Relaxed surfaces of Hf3NC (Fddd)

Miller indices refer to the conventional cell with roughly a = 9.1 Å, b = 6.5 Å, c = 19.4 Å. A slab's termination, or an adsorbate's site, needn't be the most stable one. Unless it was free, the lattice is the bulk crystal's, which may come from another functional.

A (013) slab (20 C, 60 Hf and 20 N atoms), relaxed in r2SCAN:
100
Lattice="9.2064 0 0 0 13.6934 0 0 0 24.2192" pbc="T T F"
C 5.761 3.417 7.425
C 8.048 10.263 7.425
N 8.058 1.151 7.523
C 1.164 3.432 7.459
N 3.438 5.689 7.469
N 5.752 7.998 7.523
C 3.439 10.279 7.459
N 1.165 12.535 7.469
Hf 5.855 1.201 7.618
Hf 8.036 3.374 7.647
Hf 1.273 5.605 7.63
Hf 7.954 8.048 7.618
Hf 5.773 10.22 7.647
Hf 3.331 12.452 7.63
Hf 1.055 1.157 7.652
Hf 3.474 3.489 7.67
Hf 5.617 5.666 7.66
Hf 3.549 8.004 7.652
Hf 1.129 10.335 7.67
Hf 8.192 12.513 7.66
C 1.152 1.141 9.842
C 5.753 1.131 9.815
Hf 8.06 1.157 9.832
Hf 1.074 3.391 9.811
Hf 5.818 3.376 9.82
N 8.05 3.395 9.829
N 1.151 5.696 9.827
C 3.451 7.987 9.842
Hf 5.749 8.003 9.832
C 8.057 7.978 9.815
Hf 3.53 10.237 9.811
N 5.76 10.242 9.829
Hf 7.991 10.223 9.82
N 3.452 12.543 9.827
Hf 3.448 1.087 9.852
Hf 3.393 5.733 9.856
Hf 8.121 5.707 9.859
Hf 1.155 7.933 9.852
Hf 1.21 12.58 9.856
Hf 5.689 12.554 9.859
Hf 5.679 1.101 12.043
Hf 1.145 5.707 12.049
Hf 8.131 7.948 12.043
Hf 3.458 12.554 12.049
Hf 1.238 1.07 12.1
N 3.459 1.099 12.103
N 5.747 3.422 12.116
Hf 7.968 3.452 12.119
C 3.448 5.678 12.118
C 8.051 5.69 12.101
N 1.144 7.946 12.103
Hf 3.365 7.916 12.1
Hf 5.841 10.298 12.119
N 8.062 10.269 12.116
C 1.155 12.525 12.118
C 5.759 12.537 12.101
Hf 3.528 3.42 12.176
Hf 5.749 5.661 12.17
Hf 1.076 10.267 12.176
Hf 8.061 12.507 12.17
N 1.157 1.126 14.39
Hf 3.388 1.145 14.399
Hf 8.133 1.131 14.408
Hf 1.146 3.365 14.387
C 3.454 3.39 14.404
Hf 5.758 3.435 14.367
C 8.054 3.381 14.377
Hf 7.997 5.635 14.363
Hf 3.518 5.661 14.36
N 5.754 5.672 14.392
Hf 1.215 7.992 14.399
N 3.447 7.973 14.39
Hf 5.677 7.977 14.408
C 1.15 10.237 14.404
Hf 3.457 10.211 14.387
C 5.755 10.228 14.377
Hf 8.051 10.281 14.367
Hf 1.085 12.508 14.36
Hf 5.813 12.482 14.363
N 8.055 12.519 14.392
Hf 5.732 1.033 16.549
Hf 8.077 7.879 16.549
Hf 1.17 1.148 16.572
Hf 3.351 3.32 16.601
Hf 8.152 3.364 16.568
Hf 1.014 5.702 16.56
Hf 5.876 5.763 16.589
Hf 3.433 7.994 16.572
Hf 1.252 10.167 16.601
Hf 5.658 10.211 16.568
Hf 3.589 12.549 16.56
Hf 7.934 12.61 16.589
N 1.149 3.37 16.697
N 3.455 10.217 16.697
C 3.445 1.105 16.794
C 8.043 1.089 16.76
N 8.042 5.679 16.75
C 5.767 7.936 16.76
C 1.158 7.951 16.794
N 5.768 12.526 16.75

A (001) slab (8 C, 24 Hf and 8 N atoms), relaxed in r2SCAN:
40
Lattice="5.6264 0 0 -1.9058 5.2937 0 0 0 32.6638" pbc="T T F"
Hf 0.289 2.767 7.544
Hf 2.479 5.173 7.544
N -1.429 3.97 7.66
C -0.476 1.323 9.019
C 1.384 3.97 9.026
Hf 3.288 2.651 9.104
Hf -0.521 5.29 9.104
Hf 0.395 2.711 10.654
N -1.429 3.97 10.677
Hf 2.372 5.229 10.654
Hf 3.216 2.705 12.347
N 1.384 3.97 12.337
Hf -0.448 5.236 12.347
C 2.337 1.323 13.914
Hf 0.482 2.686 13.913
C -1.429 3.97 13.916
Hf 2.286 5.254 13.913
Hf 3.191 2.678 15.481
N 1.384 3.97 15.501
Hf -0.423 5.263 15.481
Hf 4.144 0.031 17.183
N 2.337 1.323 17.162
Hf 0.53 2.616 17.183
C -0.476 1.323 18.748
C 1.384 3.97 18.75
Hf 1.435 0.04 18.75
Hf 3.239 2.607 18.75
Hf 4.169 0.058 20.317
N 2.337 1.323 20.327
Hf 0.505 2.589 20.317
Hf 1.348 0.064 22.01
N -0.476 1.323 21.987
Hf 3.325 2.582 22.01
Hf 4.241 0.004 23.56
C 2.337 1.323 23.638
Hf 0.432 2.643 23.56
C -1.429 3.97 23.645
N -0.476 1.323 25.004
Hf 1.242 0.12 25.12
Hf 3.432 2.526 25.12

A (100) slab (12 C, 36 Hf and 12 N atoms), relaxed in r2SCAN:
60
Lattice="6.4704 0 0 -3.2352 9.6598 0 0 0 26.6647" pbc="T T F"
C 0.819 2.406 7.507
C 4.034 2.424 7.507
N 0.811 5.682 7.542
N 0.806 8.807 7.542
Hf 2.466 0.852 7.712
Hf 5.6 0.883 7.672
Hf -0.747 3.947 7.672
Hf 2.387 3.978 7.712
Hf -0.716 7.219 7.688
Hf 2.334 7.27 7.688
N 2.421 0.831 9.892
Hf 0.853 2.427 9.892
Hf 3.999 2.403 9.892
N 2.431 3.999 9.892
Hf 0.834 5.673 9.858
Hf 4.012 5.674 9.942
C -0.816 7.23 9.885
C 2.434 7.26 9.885
Hf -2.394 8.815 9.942
Hf 0.784 8.817 9.858
Hf 2.403 0.852 12.11
Hf 2.45 3.978 12.11
C 0.805 2.416 12.185
C 4.048 2.414 12.185
N 4.043 5.658 12.188
Hf -0.864 7.245 12.171
Hf 2.481 7.245 12.171
N -2.426 8.832 12.188
Hf 5.683 0.847 12.259
Hf -0.83 3.983 12.259
Hf 4.065 5.676 14.406
Hf -2.448 8.813 14.406
N 5.661 0.828 14.476
Hf 0.754 2.415 14.493
Hf 4.099 2.415 14.493
N -0.808 4.002 14.476
C -0.813 7.246 14.48
C 2.43 7.244 14.48
Hf 0.785 5.682 14.555
Hf 0.832 8.808 14.555
Hf 5.629 0.844 16.722
Hf -0.777 3.986 16.722
Hf 2.451 0.843 16.807
C 0.801 2.4 16.78
C 4.051 2.43 16.78
Hf 2.401 3.987 16.807
N 0.804 5.661 16.773
Hf 2.382 7.233 16.773
Hf -0.764 7.257 16.773
N 0.814 8.829 16.773
Hf 0.902 2.389 18.977
Hf 3.951 2.441 18.977
Hf 0.848 5.682 18.953
Hf 3.983 5.713 18.993
Hf -2.365 8.776 18.993
Hf 0.769 8.808 18.953
N 2.429 0.852 19.123
N 2.424 3.977 19.123
C -0.799 7.236 19.158
C 2.417 7.254 19.158

A (012) slab (16 C, 48 Hf and 16 N atoms), relaxed in r2SCAN:
80
Lattice="9.2064 0 0 4.6032 11.6266 0 0 0 25.3846" pbc="T T F"
N 5.781 10.162 7.567
Hf 7.869 10.252 7.613
Hf 12.869 10.263 7.648
C 3.464 8.149 7.916
C 8.038 8.205 7.969
Hf 10.375 8.215 8.131
Hf 5.736 8.155 8.205
N 10.35 6.032 8.477
Hf 3.337 6.028 8.564
Hf 8.161 6.043 8.6
N 8.026 3.808 8.821
Hf 5.855 3.79 8.995
Hf 10.211 3.82 9.005
C 1.142 1.645 9.237
C 5.756 1.642 9.226
Hf 8.059 1.682 9.339
Hf 3.413 1.652 9.389
N 8.045 11.013 9.644
Hf 10.297 11.049 9.692
Hf 5.788 11.087 9.678
Hf 12.577 8.629 10.247
N 10.363 8.674 10.23
Hf 8.143 8.682 10.272
C 3.439 6.449 10.731
C 8.062 6.47 10.744
Hf 5.758 6.409 10.784
Hf 10.347 6.472 10.755
N 5.764 4.229 11.16
Hf 3.519 4.252 11.22
Hf 8.011 4.258 11.202
N 3.434 1.992 11.537
Hf 5.683 1.979 11.522
Hf 1.199 1.983 11.59
C 5.747 11.395 11.944
Hf 8.052 11.422 11.873
C 10.369 11.401 11.92
Hf 12.662 11.402 12.025
Hf 10.438 9.223 12.421
N 12.672 9.187 12.423
Hf 5.688 9.191 12.469
Hf 3.519 6.861 12.916
Hf 7.975 6.828 12.963
N 5.741 6.864 12.962
Hf 5.751 4.65 13.359
C 3.46 4.656 13.44
Hf 10.361 4.629 13.512
C 8.044 4.65 13.465
N 1.169 2.433 13.848
Hf 3.404 2.442 13.795
Hf 8.127 2.446 13.862
Hf 1.084 0.173 14.164
Hf 5.799 0.167 14.182
N 8.046 0.196 14.225
Hf 8.066 9.579 14.63
C 10.35 9.582 14.64
Hf 12.654 9.643 14.601
C 5.767 9.602 14.654
Hf 5.836 7.423 15.137
Hf 10.27 7.369 15.113
N 8.05 7.378 15.155
Hf 3.419 4.964 15.706
Hf 8.116 5.002 15.693
N 10.368 5.039 15.741
Hf 5.75 2.743 16.045
Hf 1.19 2.773 15.996
C 3.462 2.78 16.148
C 8.053 2.782 16.159
Hf 3.599 0.605 16.379
Hf 7.955 0.635 16.39
N 5.784 0.617 16.564
Hf 5.87 10.023 16.821
Hf 10.252 10.009 16.785
N 8.063 10.019 16.908
Hf 3.47 7.896 17.179
Hf 8.038 7.836 17.254
C 10.375 7.846 17.416
C 5.742 7.902 17.469
Hf 5.544 5.789 17.737
Hf 10.544 5.8 17.771
N 3.426 5.89 17.818
